Relaxed crystal structures

MnAlO3 (P-1), relaxed in r2SCAN+U:
{"group": "P-1", "cell": {"a": 4.793, "b": 4.92, "c": 5.175, "alpha": 63.66, "beta": 88.92, "gamma": 62.39}, "sites": [["Mn", "2i", 0.1436, 0.216, 0.4415], ["Al", "2i", 0.3511, 0.8001, 0.0445], ["O", "2i", 0.0528, 0.9972, 0.2458], ["O", "2i", 0.2856, 0.2655, 0.7592], ["O", "2i", 0.4141, 0.3517, 0.2182]]}
